Relaxed surfaces of YFe2Al10 (Cmcm)

Miller indices refer to the conventional cell with roughly a = 8.8 Å, b = 10.0 Å, c = 8.9 Å. A slab's termination, or an adsorbate's site, needn't be the most stable one. Unless it was free, the lattice is the bulk crystal's, which may come from another functional.

A (001) slab (40 Al, 8 Fe and 4 Y atoms), relaxed in LDA with the first 26 atoms held:
52
Lattice="6.6433 0 0 -0.8448 6.5893 0 0 0 31.5784" pbc="T T F"
Al 2.989 1.444 12.057
Al 0.538 2.737 12.057
Al 4.746 3.441 12.057
Al 3.152 5.708 12.057
Y 0.096 5.761 12.057
Al 5.46 1.041 13.409
Al 1.955 4.125 13.827
Fe 3.322 0 14.261
Al 1.318 1.498 14.261
Fe -0.422 3.295 14.261
Al 4.48 5.091 14.261
Al 3.843 2.464 14.695
Al 0.338 5.548 15.114
Y 5.702 0.828 16.465
Al 2.646 0.882 16.465
Al 1.052 3.149 16.465
Al 5.261 3.852 16.465
Al 2.809 5.145 16.465
Al 0.338 5.548 17.816
Al 3.843 2.464 18.235
Fe 3.322 0 18.668
Al 1.318 1.498 18.668
Fe -0.422 3.295 18.668
Al 4.48 5.091 18.668
Al 1.955 4.125 19.102
Al 5.46 1.041 19.521
Al 2.609 0.93 7.503
Al 5.208 3.884 7.503
Y 5.711 0.82 7.717
Al 1.05 3.156 7.72
Al 2.801 5.146 7.72
Al 0.331 5.554 8.874
Al 3.833 2.473 9.372
Al 1.319 1.46 9.841
Al 4.518 5.096 9.841
Fe 3.327 0.006 9.898
Fe 6.216 3.288 9.898
Al 1.925 4.152 10.258
Al 5.444 1.055 10.715
Y 0.073 5.782 20.828
Al 2.946 1.438 20.896
Al 0.517 2.683 20.886
Al 4.747 3.484 20.896
Al 3.203 5.736 20.886
Al 5.565 0.949 22.421
Al 1.917 4.159 22.764
Fe 3.23 0.013 22.917
Fe 6.196 3.384 22.917
Al 1.365 1.618 23.262
Al 4.368 5.029 23.262
Al 3.907 2.408 23.456
Al 0.245 5.631 23.789

A (100) slab (60 Al, 12 Fe and 6 Y atoms), relaxed in LDA with the first 26 atoms held:
78
Lattice="8.8148 0 0 0 9.9745 0 0 0 27.1362" pbc="T T F"
Al 2.204 1.29 12.039
Al 6.611 8.684 12.039
Al 6.611 1.404 12.687
Al 0 4.987 12.705
Al 4.407 4.987 12.705
Al 2.204 8.57 12.687
Fe 0 2.494 12.903
Fe 4.407 2.494 12.903
Fe 0 7.481 12.903
Fe 4.407 7.481 12.903
Al 0 0 13.102
Al 4.407 0 13.102
Al 2.204 3.583 13.119
Al 6.611 6.392 13.119
Al 6.611 3.697 13.768
Al 2.204 6.277 13.768
Y 2.204 1.253 15.097
Al 5.26 1.576 15.097
Al 7.962 1.576 15.097
Al 0.434 3.73 15.097
Al 3.974 3.73 15.097
Al 4.841 6.244 15.097
Al 8.381 6.244 15.097
Al 0.852 8.399 15.097
Al 3.555 8.399 15.097
Y 6.611 8.721 15.097
Al 6.611 3.627 7.772
Al 2.204 6.348 7.772
Al 2.204 3.533 8.053
Al 6.611 6.441 8.053
Al 0 0 8.266
Al 4.407 0 8.266
Al 0 4.987 8.477
Al 4.407 4.987 8.477
Al 6.611 1.361 8.704
Fe 4.467 2.524 8.666
Fe 8.756 2.524 8.666
Fe 0.059 7.451 8.666
Fe 4.348 7.451 8.666
Al 2.204 8.614 8.704
Al 2.204 1.325 9.202
Al 6.611 8.649 9.202
Al 4.775 1.277 10.716
Al 8.447 1.277 10.716
Al 0.847 3.494 10.658
Al 3.56 3.494 10.658
Al 5.255 6.48 10.658
Al 7.968 6.48 10.658
Al 0.367 8.697 10.716
Al 4.04 8.697 10.716
Y 6.611 3.717 10.79
Y 2.204 6.257 10.79
Al 6.611 3.711 16.404
Al 2.204 6.263 16.404
Al 0 0 17.127
Al 4.407 0 17.127
Al 2.204 3.548 17.118
Al 6.611 6.426 17.118
Fe 4.424 2.497 17.249
Fe 8.799 2.497 17.249
Fe 0.016 7.478 17.249
Fe 4.391 7.478 17.249
Al 6.611 1.396 17.466
Al 0 4.987 17.531
Al 4.407 4.987 17.531
Al 2.204 8.578 17.466
Al 2.204 1.257 18.257
Al 6.611 8.718 18.257
Y 6.611 3.77 19.368
Y 2.204 6.205 19.368
Al 0.85 3.345 19.528
Al 3.557 3.345 19.528
Al 5.258 6.629 19.528
Al 7.964 6.629 19.528
Al 5.039 1.17 19.572
Al 8.183 1.17 19.572
Al 0.631 8.804 19.572
Al 3.776 8.804 19.572

A (010) slab (60 Al, 12 Fe and 6 Y atoms), relaxed in LDA:
78
Lattice="8.7774 0 0 0 8.8148 0 0 0 30.2617" pbc="T T F"
Al 1.97 0.234 7.805
Al 6.808 4.174 7.805
Al 5.729 2.052 8.823
Al 3.049 2.355 8.823
Y 0 2.204 8.88
Al 4.39 4.778 8.864
Al 0.084 5.251 8.942
Al 8.693 7.971 8.942
Al 4.387 8.444 8.864
Al 2.429 6.615 8.976
Al 6.348 6.607 8.976
Fe 2.211 4.416 10.132
Fe 6.567 8.806 10.132
Fe 6.528 4.487 10.315
Fe 2.25 8.735 10.315
Al 4.381 0.848 11.063
Al 4.396 3.559 11.063
Al 1.975 2.188 11.181
Al 6.802 2.22 11.181
Al 0.007 0.286 11.266
Al 8.77 4.121 11.266
Al 1.363 6.615 11.289
Al 7.415 6.607 11.289
Y 4.389 6.611 11.389
Al 6.396 0.005 12.611
Al 2.382 4.402 12.611
Al 2.393 0.002 12.668
Al 6.384 4.405 12.668
Al 1.328 2.223 13.914
Y 4.389 2.204 13.895
Al 7.449 2.184 13.914
Al 0.01 4.831 13.88
Al 8.767 8.391 13.88
Al 1.989 6.6 14.042
Al 6.788 6.622 14.042
Al 4.375 5.258 14.214
Al 4.402 7.964 14.214
Fe 2.194 0 15.131
Fe 6.583 0 15.131
Fe 2.194 4.407 15.131
Fe 6.583 4.407 15.131
Al 8.764 0.851 16.048
Al 0.014 3.557 16.048
Al 2.399 2.215 16.22
Al 6.378 2.193 16.22
Al 3.06 6.592 16.348
Al 5.717 6.631 16.348
Al 4.399 0.424 16.382
Al 4.379 3.983 16.382
Y 0 6.611 16.367
Al 6.782 4.41 17.594
Al 1.995 8.812 17.594
Al 2.007 4.412 17.651
Al 6.77 8.81 17.651
Y 0 2.204 18.872
Al 3.026 2.199 18.973
Al 5.751 2.208 18.973
Al 4.396 4.694 18.995
Al 4.382 8.529 18.995
Al 2.413 6.627 19.081
Al 6.364 6.595 19.081
Al 8.77 5.256 19.198
Al 0.007 7.966 19.198
Fe 2.139 0.079 19.946
Fe 6.638 4.328 19.946
Fe 6.599 0.009 20.13
Fe 2.178 4.398 20.13
Al 4.473 0.843 21.319
Al 1.96 2.2 21.286
Al 6.818 2.208 21.286
Al 4.304 3.564 21.319
Al 0.001 0.371 21.398
Al 8.776 4.036 21.398
Al 1.34 6.46 21.439
Y 4.389 6.611 21.382
Al 7.437 6.762 21.439
Al 6.359 4.641 22.457
Al 2.419 8.581 22.457

A (021) slab (60 Al, 12 Fe and 6 Y atoms), relaxed in LDA with the first 29 atoms held:
78
Lattice="8.7774 0 0 -4.3887 10.1278 0 0 0 28.3039" pbc="T T F"
Al 4.389 4.077 11.973
Al 0 9.131 11.991
Al 4.389 8.61 12.062
Al 3.059 6.389 13.243
Al 5.719 6.389 13.243
Y 0 1.301 13.286
Al 3.059 1.283 13.318
Al 5.719 1.283 13.318
Al 1.996 3.836 13.28
Al 6.782 3.836 13.28
Y 0 6.371 13.275
Fe -2.194 8.9 13.28
Fe 2.194 8.9 13.28
Al 0 9.19 14.499
Al 4.389 3.594 14.588
Al 4.389 8.669 14.57
Al 0 3.802 15.072
Al 1.979 0.154 15.314
Al 6.799 0.154 15.314
Fe 2.194 2.608 15.451
Fe 6.583 2.608 15.451
Al -1.996 7.672 15.451
Al 1.996 7.672 15.451
Al 2.41 5.062 15.588
Al 6.367 5.062 15.588
Al 4.389 1.414 15.83
Al 0 1.622 16.313
Al 4.389 6.675 16.331
Al 0 6.154 16.403
Al 0 1.5 7.793
Al 4.389 0.984 7.864
Al -1.344 3.732 8.834
Al 1.344 3.732 8.834
Al -2.414 6.279 8.838
Al 2.414 6.279 8.838
Al -1.365 8.982 8.822
Al 1.365 8.982 8.822
Fe 2.185 1.212 9.011
Fe 6.593 1.212 9.011
Y 4.389 3.821 8.972
Y 4.389 8.844 9.017
Al 0 6.03 10.113
Al 0 1.503 10.255
Al 4.389 1.113 10.377
Al 4.389 6.269 10.71
Al 2.358 2.668 10.936
Al 6.42 2.668 10.936
Al 2.004 0.016 11.141
Al 6.774 0.016 11.141
Fe -2.173 5.084 11.165
Fe 2.173 5.084 11.165
Al -1.982 7.509 11.206
Al 1.982 7.509 11.206
Al 0 3.909 11.48
Al 2.391 1.402 17.604
Al 6.386 1.402 17.604
Al -1.322 3.899 17.588
Al 1.322 3.899 17.588
Y 4.389 3.896 17.645
Fe -2.164 6.441 17.596
Fe 2.164 6.441 17.596
Y 0 8.944 17.556
Al -3.039 8.932 17.656
Al 3.039 8.932 17.656
Al 4.389 6.705 18.915
Al 0 1.225 19.027
Al 0 6.222 18.97
Al 4.389 1.351 19.365
Fe 2.213 0.142 19.611
Fe 6.564 0.142 19.611
Al 2.378 5.108 19.721
Al 6.399 5.108 19.721
Al -2.011 7.858 19.738
Al 2.011 7.858 19.738
Al 2.185 2.539 20.063
Al 6.592 2.539 20.063
Al 4.389 9.123 20.156
Al 0 9.318 20.52
